Relaxed crystal structures

Ba2B5O9Cl (C2), relaxed in r2SCAN:
{"group": "C2", "cell": {"a": 10.297, "b": 8.176, "c": 6.586, "beta": 127.6}, "sites": [["Ba", "4c", 0.1953, 0, 0.4035], ["B", "2a", 0, 0.6028, 0], ["B", "4c", 0.0756, 0.7645, 0.7566], ["B", "4c", 0.2334, 0.517, 0.0028], ["O", "2b", 0, 0.8274, 0.5], ["O", "4c", 0.0492, 0.6966, 0.2267], ["O", "4c", 0.1413, 0.914, 0.9302], ["O", "4c", 0.1419, 0.4959, 0.0863], ["O", "4c", 0.2047, 0.6441, 0.8421], ["Cl", "2b", 0, 0.2694, 0.5]]}

BaBeSi2O6 (P1), relaxed in r2SCAN:
{"group": "P1", "cell": {"a": 5.102, "b": 4.99, "c": 5.075, "alpha": 100.55, "beta": 102.36, "gamma": 97.23}, "sites": [["Ba", "1a", 0.667, 0.667, 0.667], ["Si", "1a", 0.2881, 0.2104, -0.0726], ["Be", "1a", 0.8706, 0.3467, 0.1641], ["Si", "1a", 0.1228, 0.9266, 0.3304], ["O", "1a", 0.5613, 0.4244, 0.095], ["O", "1a", 0.0682, 0.6201, 0.3877], ["O", "1a", 0.3473, 0.107, 0.617], ["O", "1a", -0.0012, 0.3113, 0.8944], ["O", "1a", 0.8568, 0.0644, 0.2749], ["O", "1a", 0.2614, 0.9349, 0.0657]]}

Ba2B6O11 (Pm), relaxed in r2SCAN:
{"group": "Pm", "cell": {"a": 4.912, "b": 10.272, "c": 4.408, "beta": 112.07}, "sites": [["Ba", "1b", 0.34, 0.5, 0.571], ["Ba", "1a", 0.6374, 0, 0.816], ["B", "2c", 0.8127, 0.2435, 0.2747], ["B", "2c", 0.9272, 0.3609, 0.8492], ["B", "2c", 0.2966, 0.2097, 0.231], ["O", "2c", 0.5723, 0.1533, 0.2999], ["O", "2c", 0.8722, 0.3478, 0.5012], ["O", "1b", 0.9101, 0.5, 0.9258], ["O", "2c", 0.0952, 0.1543, 0.3435], ["O", "2c", 0.725, 0.2811, 0.9368], ["O", "2c", 0.2342, 0.3213, 1.0536]]}

Ba2B5O9Cl (Cc), relaxed in r2SCAN:
{"group": "Cc", "cell": {"a": 6.632, "b": 11.624, "c": 11.655, "beta": 89.48}, "sites": [["Ba", "4a", 0.697, 0.0301, 0.899], ["Ba", "4a", 0.2976, 0.7792, 0.1943], ["B", "4a", -0.0119, 0.8174, -0.0132], ["B", "4a", 0.3132, 0.7816, 0.8727], ["B", "4a", 0.6673, 0.7038, 0.9464], ["B", "4a", 0.2213, 0.98, 0.9264], ["B", "4a", 0.7624, 0.7453, 0.1471], ["O", "4a", 0.0431, 0.9427, 0.9734], ["O", "4a", 0.9352, 0.7977, 0.1098], ["O", "4a", 0.168, 0.7482, 0.9637], ["O", "4a", 0.8111, 0.7969, 0.9157], ["O", "4a", 0.4903, 0.7084, 0.8743], ["O", "4a", 0.3628, 0.903, 0.8871], ["O", "4a", 0.6212, 0.7066, 0.0697], ["O", "4a", 0.2062, 0.7625, 0.7605], ["O", "4a", 0.7739, 0.5934, 0.9137], ["Cl", "4a", 0.5652, 1.0116, 0.151]]}

BaSiB2O6 (P32), relaxed in r2SCAN:
{"group": "P3_2", "cell": {"a": 7.426, "c": 6.729}, "sites": [["Ba", "3a", 0.0136, 0.6694, 0.667], ["Si", "3a", 0.1872, 0.8854, 0.1341], ["B", "3a", 0.773, 0.624, 0.1205], ["B", "3a", 0.0092, 0.4677, 0.1414], ["O", "3a", 0.2608, 0.9553, 0.3639], ["O", "3a", 0.7311, 0.6432, 0.3412], ["O", "3a", 0.0062, 0.4168, 0.3526], ["O", "3a", 0.9548, 0.8335, 0.0718], ["O", "3a", 0.8225, 0.4632, 0.077], ["O", "3a", 0.1945, 0.6741, 0.0903]]}

BaBeSi2O6 (P21/c), relaxed in r2SCAN:
{"group": "P2_1/c", "cell": {"a": 5.191, "b": 8.291, "c": 12.837, "beta": 102.7}, "sites": [["Ba", "4e", 0.3471, 0.4027, 0.1357], ["Be", "4e", 0.7835, 0.7164, 0.1329], ["Si", "4e", 0.2202, 0.7823, 0.0294], ["Si", "4e", 0.0402, 0.0284, 0.1645], ["O", "4e", 0.5018, 0.6953, 0.0451], ["O", "4e", 0.8906, 0.1885, 0.1004], ["O", "4e", 1.236, 0.0931, 0.2708], ["O", "4e", 0.0152, 0.6635, 0.0701], ["O", "4e", 0.232, -0.0437, 0.0891], ["O", "4e", 0.1668, 0.3957, 0.3166]]}

BaSiB2O6 (P212121), relaxed in r2SCAN:
{"group": "P2_12_12_1", "cell": {"a": 4.732, "b": 8.132, "c": 12.001}, "sites": [["Ba", "4a", 0.4194, 0.6495, 0.1303], ["B", "4a", 0.8615, 0.9726, 0.1332], ["B", "4a", 0.3642, 0.0452, 0.0375], ["Si", "4a", 0.0609, 0.2854, 0.1513], ["O", "4a", 0.6175, 0.9474, 0.0628], ["O", "4a", 0.8901, 0.4351, 0.0896], ["O", "4a", 0.1722, 0.3522, 0.2716], ["O", "4a", 0.1215, 0.9374, 0.0683], ["O", "4a", 0.3317, 0.2091, 0.0864], ["O", "4a", 0.8588, 0.1336, 0.1825]]}

BaSiB2O6 (P21/c), relaxed in r2SCAN:
{"group": "P2_1/c", "cell": {"a": 4.957, "b": 7.792, "c": 12.554, "beta": 105.45}, "sites": [["Ba", "4e", 0.3953, 0.3716, 0.1368], ["Si", "4e", 0.7878, 0.735, 0.14], ["B", "4e", 0.2034, 0.7999, 0.0346], ["B", "4e", 0.0444, 0.0432, 0.1484], ["O", "4e", 0.4805, 0.7075, 0.0536], ["O", "4e", 0.9037, 0.19, 0.0853], ["O", "4e", 0.2334, 0.1161, 0.2561], ["O", "4e", 0.0167, 0.6705, 0.0771], ["O", "4e", 0.2314, 0.9548, 0.0965], ["O", "4e", 0.1497, 0.4283, 0.3157]]}
